Relaxed structures from a DFT study of the reaction H* + H* → H2(g) (recombinative desorption) at neighbouring atoms of two dimers in one row (Si-H and Ge-H) on H-covered Si(001)-2×1

They can include metastable forms and reference structures, such as a clean host or a free molecule. Learned potentials proposed many of the starting structures, and made any amorphous part.

A slab (GeH48Si111), relaxed in r2SCAN+rVV10 with the first 64 atoms held:
160
Lattice="15.3748 0 0 0 15.3748 0 0 0 22.5" pbc="T T F"
H 1.922 0.789 6
H 5.766 0.789 6
H 9.609 0.789 6
H 13.453 0.789 6
H 1.922 3.055 6
H 5.766 3.055 6
H 9.609 3.055 6
H 13.453 3.055 6
H 1.922 4.633 6
H 5.766 4.633 6
H 9.609 4.633 6
H 13.453 4.633 6
H 1.922 6.899 6
H 5.766 6.899 6
H 9.609 6.899 6
H 13.453 6.899 6
H 1.922 8.476 6
H 5.766 8.476 6
H 9.609 8.476 6
H 13.453 8.476 6
H 1.922 10.742 6
H 5.766 10.742 6
H 9.609 10.742 6
H 13.453 10.742 6
H 1.922 12.32 6
H 5.766 12.32 6
H 9.609 12.32 6
H 13.453 12.32 6
H 1.922 14.586 6
H 5.766 14.586 6
H 9.609 14.586 6
H 13.453 14.586 6
Si 1.922 1.922 6.968
Si 5.766 1.922 6.968
Si 9.609 1.922 6.968
Si 13.453 1.922 6.968
Si 1.922 5.766 6.968
Si 5.766 5.766 6.968
Si 9.609 5.766 6.968
Si 13.453 5.766 6.968
Si 1.922 9.609 6.968
Si 5.766 9.609 6.968
Si 9.609 9.609 6.968
Si 13.453 9.609 6.968
Si 1.922 13.453 6.968
Si 5.766 13.453 6.968
Si 9.609 13.453 6.968
Si 13.453 13.453 6.968
Si 0 1.922 8.327
Si 3.844 1.922 8.327
Si 7.687 1.922 8.327
Si 11.531 1.922 8.327
Si 0 5.766 8.327
Si 3.844 5.766 8.327
Si 7.687 5.766 8.327
Si 11.531 5.766 8.327
Si 0 9.609 8.327
Si 3.844 9.609 8.327
Si 7.687 9.609 8.327
Si 11.531 9.609 8.327
Si 0 13.453 8.327
Si 3.844 13.453 8.327
Si 7.687 13.453 8.327
Si 11.531 13.453 8.327
Si 3.876 0 9.683
Si 7.655 0 9.685
Si 11.564 0 9.683
Si 15.342 0 9.683
Si 3.876 3.844 9.683
Si 7.654 3.844 9.684
Si 11.564 3.844 9.683
Si 15.342 3.844 9.684
Si 3.876 7.687 9.683
Si 7.655 7.688 9.684
Si 11.565 7.687 9.683
Si 15.342 7.687 9.683
Si 3.877 11.531 9.685
Si 7.654 11.531 9.685
Si 11.562 11.531 9.686
Si 15.341 11.531 9.684
Si 1.922 0 10.958
Si 9.611 0 10.959
Si 1.922 3.844 10.958
Si 9.61 3.844 10.956
Si 1.922 7.687 10.958
Si 9.611 7.688 10.959
Si 1.921 11.531 10.958
Si 9.607 11.531 10.962
Si 5.765 0.001 11.125
Si 13.454 0.001 11.124
Si 5.765 3.844 11.125
Si 13.453 3.844 11.126
Si 5.765 7.686 11.125
Si 13.454 7.687 11.124
Si 5.766 11.531 11.127
Si 13.452 11.531 11.126
Si 1.922 1.922 12.274
Si 9.61 1.923 12.273
Si 1.922 5.765 12.274
Si 9.61 5.765 12.273
Si 1.921 9.609 12.273
Si 9.608 9.608 12.277
Si 1.921 13.453 12.274
Si 9.608 13.454 12.277
Si 5.765 1.923 12.527
Si 13.453 1.922 12.527
Si 5.765 5.765 12.527
Si 13.453 5.765 12.527
Si 5.763 9.607 12.527
Si 13.453 9.607 12.526
Si 5.763 13.455 12.527
Si 13.453 13.455 12.526
Si 0.109 1.922 13.767
Si 3.734 1.922 13.767
Si 7.796 1.927 13.765
Si 11.422 1.922 13.767
Si 0.109 5.765 13.767
Si 3.734 5.765 13.767
Si 7.796 5.76 13.765
Si 11.422 5.765 13.766
Si 0.108 9.609 13.766
Si 3.733 9.609 13.767
Si 7.793 9.588 13.764
Si 11.424 9.606 13.769
Si 0.108 13.453 13.767
Si 3.733 13.453 13.768
Si 7.793 13.475 13.765
Si 11.424 13.456 13.769
Si 0.717 0 14.987
Si 3.125 0.001 14.987
Si 8.404 0.012 14.988
Si 10.812 0.003 14.989
Si 0.717 3.844 14.986
Si 3.125 3.844 14.987
Si 8.406 3.844 14.986
Si 10.814 3.844 14.986
Si 0.717 7.687 14.986
Si 3.125 7.687 14.987
Si 8.403 7.676 14.988
Si 10.812 7.685 14.988
Si 0.717 11.531 14.986
Si 3.125 11.531 14.986
Ge 8.401 11.531 15.023
Si 10.847 11.531 14.994
H 0.181 0 16.38
H 3.66 0.001 16.381
H 7.866 0.009 16.381
H 11.348 0.005 16.382
H 0.181 3.844 16.38
H 3.661 3.844 16.381
H 7.869 3.844 16.38
H 11.35 3.844 16.38
H 0.181 7.687 16.38
H 3.66 7.688 16.38
H 7.866 7.678 16.381
H 11.347 7.683 16.382
H 0.181 11.53 16.38
H 3.66 11.531 16.38
H 11.392 11.531 16.383
H 7.848 11.53 16.456

A slab (GeH46Si111), relaxed in r2SCAN+rVV10 with the first 64 atoms held:
158
Lattice="15.3748 0 0 0 15.3748 0 0 0 22.5" pbc="T T F"
H 1.922 0.789 6
H 5.766 0.789 6
H 9.609 0.789 6
H 13.453 0.789 6
H 1.922 3.055 6
H 5.766 3.055 6
H 9.609 3.055 6
H 13.453 3.055 6
H 1.922 4.633 6
H 5.766 4.633 6
H 9.609 4.633 6
H 13.453 4.633 6
H 1.922 6.899 6
H 5.766 6.899 6
H 9.609 6.899 6
H 13.453 6.899 6
H 1.922 8.476 6
H 5.766 8.476 6
H 9.609 8.476 6
H 13.453 8.476 6
H 1.922 10.742 6
H 5.766 10.742 6
H 9.609 10.742 6
H 13.453 10.742 6
H 1.922 12.32 6
H 5.766 12.32 6
H 9.609 12.32 6
H 13.453 12.32 6
H 1.922 14.586 6
H 5.766 14.586 6
H 9.609 14.586 6
H 13.453 14.586 6
Si 1.922 1.922 6.968
Si 5.766 1.922 6.968
Si 9.609 1.922 6.968
Si 13.453 1.922 6.968
Si 1.922 5.766 6.968
Si 5.766 5.766 6.968
Si 9.609 5.766 6.968
Si 13.453 5.766 6.968
Si 1.922 9.609 6.968
Si 5.766 9.609 6.968
Si 9.609 9.609 6.968
Si 13.453 9.609 6.968
Si 1.922 13.453 6.968
Si 5.766 13.453 6.968
Si 9.609 13.453 6.968
Si 13.453 13.453 6.968
Si 0 1.922 8.327
Si 3.844 1.922 8.327
Si 7.687 1.922 8.327
Si 11.531 1.922 8.327
Si 0 5.766 8.327
Si 3.844 5.766 8.327
Si 7.687 5.766 8.327
Si 11.531 5.766 8.327
Si 0 9.609 8.327
Si 3.844 9.609 8.327
Si 7.687 9.609 8.327
Si 11.531 9.609 8.327
Si 0 13.453 8.327
Si 3.844 13.453 8.327
Si 7.687 13.453 8.327
Si 11.531 13.453 8.327
Si 3.881 0 9.686
Si 7.656 0 9.686
Si 11.566 0.001 9.683
Si 15.343 0 9.684
Si 3.871 3.842 9.677
Si 7.652 3.843 9.679
Si 11.571 3.844 9.679
Si 15.344 3.843 9.681
Si 3.878 7.69 9.682
Si 7.66 7.69 9.686
Si 11.571 7.69 9.681
Si 15.345 7.688 9.682
Si 3.872 11.533 9.682
Si 7.649 11.528 9.691
Si 11.546 11.522 9.702
Si 15.337 11.533 9.683
Si 9.611 3.822 10.944
Si 1.924 -0.001 10.956
Si 1.922 3.843 10.957
Si 1.924 7.691 10.957
Si 9.619 7.697 10.958
Si 1.917 11.536 10.956
Si 9.585 11.516 10.996
Si 9.612 15.357 10.956
Si 5.758 3.835 11.111
Si 13.459 3.84 11.121
Si 5.769 7.702 11.123
Si 13.459 7.695 11.124
Si 5.755 11.549 11.125
Si 13.451 11.539 11.127
Si 5.77 15.37 11.131
Si 13.455 15.372 11.124
Si 9.64 5.759 12.242
Si 1.924 1.921 12.272
Si 9.612 1.91 12.269
Si 1.924 5.767 12.269
Si 1.921 9.614 12.271
Si 9.616 9.573 12.349
Si 9.595 13.448 12.293
Si 1.924 13.455 12.276
Si 5.767 1.925 12.525
Si 13.456 1.92 12.525
Si 5.738 5.764 12.492
Si 13.473 5.765 12.512
Si 5.753 9.626 12.522
Si 13.463 9.618 12.526
Si 5.792 13.459 12.547
Si 13.443 13.458 12.533
Si 7.77 5.735 13.705
Si 11.448 5.76 13.748
Si 0.111 1.921 13.766
Si 3.736 1.921 13.765
Si 7.8 1.932 13.764
Si 11.424 1.915 13.763
Si 0.117 5.767 13.767
Si 3.732 5.766 13.767
Si 0.114 9.616 13.768
Si 3.729 9.621 13.766
Si 11.462 9.668 13.802
Si 7.722 9.796 13.848
Si 7.815 13.414 13.803
Si 11.413 13.441 13.775
Si 0.106 13.456 13.764
Si 3.744 13.456 13.762
Si 8.518 7.767 14.525
Si 10.866 7.705 14.94
Si 0.72 0 14.986
Si 3.128 -0.001 14.985
Si 8.393 0.001 14.976
Si 0.72 3.843 14.985
Si 3.128 3.842 14.985
Si 10.833 3.848 14.976
Si 8.429 3.858 14.976
Si 0.723 7.692 14.983
Si 3.132 7.694 14.982
Si 0.719 11.539 14.988
Si 3.127 11.541 14.989
Si 10.781 11.555 15.033
Si 10.803 15.371 14.984
Ge 8.292 11.598 15.377
H 0.184 0.003 16.379
H 3.663 0.004 16.379
H 7.872 0.027 16.376
H 11.343 0.011 16.376
H 0.184 3.847 16.379
H 3.664 3.847 16.378
H 7.877 3.899 16.362
H 11.359 3.861 16.373
H 11.178 7.646 16.397
H 0.191 7.687 16.378
H 3.669 7.691 16.375
H 0.18 11.534 16.38
H 3.664 11.534 16.382
H 11.465 11.556 16.363

A slab (GeH46Si111), relaxed in r2SCAN+rVV10 with the first 64 atoms held:
158
Lattice="15.3748 0 0 0 15.3748 0 0 0 22.5" pbc="T T F"
H 1.922 0.789 6
H 5.766 0.789 6
H 9.609 0.789 6
H 13.453 0.789 6
H 1.922 3.055 6
H 5.766 3.055 6
H 9.609 3.055 6
H 13.453 3.055 6
H 1.922 4.633 6
H 5.766 4.633 6
H 9.609 4.633 6
H 13.453 4.633 6
H 1.922 6.899 6
H 5.766 6.899 6
H 9.609 6.899 6
H 13.453 6.899 6
H 1.922 8.476 6
H 5.766 8.476 6
H 9.609 8.476 6
H 13.453 8.476 6
H 1.922 10.742 6
H 5.766 10.742 6
H 9.609 10.742 6
H 13.453 10.742 6
H 1.922 12.32 6
H 5.766 12.32 6
H 9.609 12.32 6
H 13.453 12.32 6
H 1.922 14.586 6
H 5.766 14.586 6
H 9.609 14.586 6
H 13.453 14.586 6
Si 1.922 1.922 6.968
Si 5.766 1.922 6.968
Si 9.609 1.922 6.968
Si 13.453 1.922 6.968
Si 1.922 5.766 6.968
Si 5.766 5.766 6.968
Si 9.609 5.766 6.968
Si 13.453 5.766 6.968
Si 1.922 9.609 6.968
Si 5.766 9.609 6.968
Si 9.609 9.609 6.968
Si 13.453 9.609 6.968
Si 1.922 13.453 6.968
Si 5.766 13.453 6.968
Si 9.609 13.453 6.968
Si 13.453 13.453 6.968
Si 0 1.922 8.327
Si 3.844 1.922 8.327
Si 7.687 1.922 8.327
Si 11.531 1.922 8.327
Si 0 5.766 8.327
Si 3.844 5.766 8.327
Si 7.687 5.766 8.327
Si 11.531 5.766 8.327
Si 0 9.609 8.327
Si 3.844 9.609 8.327
Si 7.687 9.609 8.327
Si 11.531 9.609 8.327
Si 0 13.453 8.327
Si 3.844 13.453 8.327
Si 7.687 13.453 8.327
Si 11.531 13.453 8.327
Si 3.872 0.001 9.678
Si 7.655 0 9.681
Si 11.573 0 9.677
Si 15.346 0.001 9.68
Si 3.878 3.843 9.684
Si 7.655 3.843 9.683
Si 11.569 3.842 9.679
Si 15.343 3.843 9.683
Si 3.87 7.686 9.681
Si 7.652 7.692 9.691
Si 11.549 7.696 9.7
Si 15.338 7.686 9.682
Si 3.879 11.528 9.685
Si 7.659 11.529 9.688
Si 11.566 11.528 9.686
Si 15.344 11.53 9.683
Si 9.616 0.018 10.943
Si 9.614 3.85 10.946
Si 1.923 0 10.958
Si 1.923 3.844 10.957
Si 1.917 7.683 10.957
Si 9.589 7.707 10.997
Si 1.923 11.529 10.958
Si 9.612 11.526 10.968
Si 5.76 0.007 11.113
Si 13.461 0.005 11.119
Si 5.767 3.843 11.126
Si 13.455 3.845 11.124
Si 5.755 7.673 11.122
Si 13.452 7.681 11.126
Si 5.77 11.519 11.129
Si 13.457 11.526 11.126
Si 9.637 13.462 12.248
Si 1.923 1.922 12.273
Si 9.613 1.931 12.267
Si 1.922 5.764 12.276
Si 9.605 5.763 12.271
Si 1.919 9.605 12.272
Si 1.925 13.452 12.271
Si 9.623 9.644 12.353
Si 5.766 1.919 12.524
Si 13.456 1.923 12.524
Si 5.775 5.76 12.533
Si 13.447 5.763 12.531
Si 5.746 9.589 12.527
Si 13.465 9.6 12.527
Si 5.746 13.456 12.501
Si 13.471 13.457 12.513
Si 7.783 13.494 13.703
Si 11.447 13.464 13.75
Si 0.111 1.922 13.766
Si 3.736 1.922 13.766
Si 7.8 1.918 13.759
Si 11.424 1.929 13.762
Si 0.106 5.763 13.767
Si 3.738 5.763 13.766
Si 7.807 5.773 13.767
Si 11.413 5.772 13.764
Si 7.729 9.434 13.829
Si 0.114 9.604 13.771
Si 3.724 9.599 13.77
Si 11.467 9.573 13.806
Si 0.116 13.453 13.766
Si 3.734 13.453 13.768
Ge 8.464 11.479 14.754
Si 0.72 0 14.986
Si 3.128 0.001 14.987
Si 10.825 0 14.978
Si 0.719 3.843 14.987
Si 3.127 3.843 14.987
Si 8.396 3.84 14.977
Si 10.805 3.847 14.983
Si 0.717 7.681 14.99
Si 3.125 7.678 14.993
Si 10.77 7.668 15.007
Si 0.721 11.529 14.985
Si 3.13 11.528 14.985
Si 10.9 11.529 14.963
Si 8.419 15.371 14.974
Si 8.35 7.609 15.137
H 3.664 -0.001 16.38
H 0.183 3.839 16.381
H 3.662 3.841 16.38
H 7.864 3.829 16.372
H 11.344 3.841 16.375
H 11.379 7.648 16.37
H 0.178 7.683 16.383
H 3.662 7.685 16.385
H 0.188 11.532 16.38
H 3.665 11.529 16.378
H 11.31 11.58 16.396
H 7.869 15.342 16.361
H 0.184 15.372 16.38
H 11.354 15.368 16.374

A slab (GeH46Si111), relaxed in r2SCAN+rVV10 with the first 64 atoms held:
158
Lattice="15.3748 0 0 0 15.3748 0 0 0 22.5" pbc="T T F"
H 1.922 0.789 6
H 5.766 0.789 6
H 9.609 0.789 6
H 13.453 0.789 6
H 1.922 3.055 6
H 5.766 3.055 6
H 9.609 3.055 6
H 13.453 3.055 6
H 1.922 4.633 6
H 5.766 4.633 6
H 9.609 4.633 6
H 13.453 4.633 6
H 1.922 6.899 6
H 5.766 6.899 6
H 9.609 6.899 6
H 13.453 6.899 6
H 1.922 8.476 6
H 5.766 8.476 6
H 9.609 8.476 6
H 13.453 8.476 6
H 1.922 10.742 6
H 5.766 10.742 6
H 9.609 10.742 6
H 13.453 10.742 6
H 1.922 12.32 6
H 5.766 12.32 6
H 9.609 12.32 6
H 13.453 12.32 6
H 1.922 14.586 6
H 5.766 14.586 6
H 9.609 14.586 6
H 13.453 14.586 6
Si 1.922 1.922 6.968
Si 5.766 1.922 6.968
Si 9.609 1.922 6.968
Si 13.453 1.922 6.968
Si 1.922 5.766 6.968
Si 5.766 5.766 6.968
Si 9.609 5.766 6.968
Si 13.453 5.766 6.968
Si 1.922 9.609 6.968
Si 5.766 9.609 6.968
Si 9.609 9.609 6.968
Si 13.453 9.609 6.968
Si 1.922 13.453 6.968
Si 5.766 13.453 6.968
Si 9.609 13.453 6.968
Si 13.453 13.453 6.968
Si 0 1.922 8.327
Si 3.844 1.922 8.327
Si 7.687 1.922 8.327
Si 11.531 1.922 8.327
Si 0 5.766 8.327
Si 3.844 5.766 8.327
Si 7.687 5.766 8.327
Si 11.531 5.766 8.327
Si 0 9.609 8.327
Si 3.844 9.609 8.327
Si 7.687 9.609 8.327
Si 11.531 9.609 8.327
Si 0 13.453 8.327
Si 3.844 13.453 8.327
Si 7.687 13.453 8.327
Si 11.531 13.453 8.327
Si 3.876 0.001 9.682
Si 7.656 0 9.684
Si 11.567 0 9.682
Si 15.344 0.001 9.682
Si 3.875 3.843 9.682
Si 7.655 3.844 9.683
Si 11.568 3.844 9.681
Si 15.343 3.843 9.683
Si 3.875 7.687 9.682
Si 7.657 7.689 9.687
Si 11.56 7.689 9.688
Si 15.341 7.687 9.683
Si 3.876 11.531 9.684
Si 7.656 11.53 9.687
Si 11.559 11.529 9.689
Si 15.341 11.531 9.684
Si 1.922 0 10.957
Si 9.613 0 10.956
Si 1.922 3.843 10.958
Si 9.612 3.841 10.952
Si 1.921 7.687 10.957
Si 9.606 7.695 10.972
Si 1.921 11.531 10.957
Si 9.604 11.529 10.972
Si 5.764 0.002 11.122
Si 13.456 0.002 11.122
Si 5.764 3.841 11.122
Si 13.455 3.842 11.123
Si 5.763 7.685 11.122
Si 13.454 7.686 11.124
Si 5.765 11.532 11.127
Si 13.453 11.532 11.126
Si 1.922 1.922 12.273
Si 9.612 1.922 12.269
Si 1.921 5.765 12.273
Si 9.614 5.764 12.271
Si 1.919 9.609 12.272
Si 9.613 9.614 12.31
Si 1.922 13.453 12.273
Si 9.614 13.453 12.278
Si 5.765 1.922 12.526
Si 13.454 1.922 12.525
Si 5.758 5.763 12.521
Si 13.456 5.763 12.524
Si 5.751 9.606 12.523
Si 13.458 9.607 12.524
Si 5.76 13.457 12.523
Si 13.456 13.458 12.523
Si 0.11 1.922 13.767
Si 3.735 1.922 13.767
Si 7.798 1.925 13.76
Si 11.423 1.922 13.764
Si 7.788 5.744 13.754
Si 0.109 5.764 13.767
Si 3.732 5.765 13.768
Si 11.427 5.761 13.763
Si 0.11 9.609 13.768
Si 3.727 9.608 13.768
Si 7.761 9.591 13.784
Si 11.443 9.61 13.783
Si 0.109 13.454 13.766
Si 3.733 13.454 13.767
Si 7.787 13.479 13.756
Si 11.431 13.458 13.767
Si 8.427 7.667 14.915
Si 0.718 0 14.987
Si 3.126 0.001 14.987
Si 8.405 0.012 14.983
Si 10.813 0.003 14.986
Si 0.718 3.843 14.987
Si 3.126 3.843 14.987
Si 8.407 3.838 14.984
Si 10.814 3.842 14.985
Si 0.716 7.686 14.987
Si 3.124 7.686 14.988
Si 10.825 7.682 14.984
Si 0.716 11.532 14.986
Si 3.125 11.532 14.987
Ge 8.405 11.54 15.014
Si 10.862 11.537 14.995
H 0.182 0 16.38
H 3.662 0.001 16.381
H 7.865 0.01 16.375
H 11.347 0.007 16.38
H 0.182 3.843 16.38
H 3.661 3.844 16.381
H 7.867 3.84 16.376
H 11.35 3.843 16.379
H 0.18 7.686 16.38
H 3.66 7.687 16.381
H 11.342 7.667 16.383
H 0.18 11.532 16.379
H 3.66 11.531 16.381
H 11.403 11.548 16.385
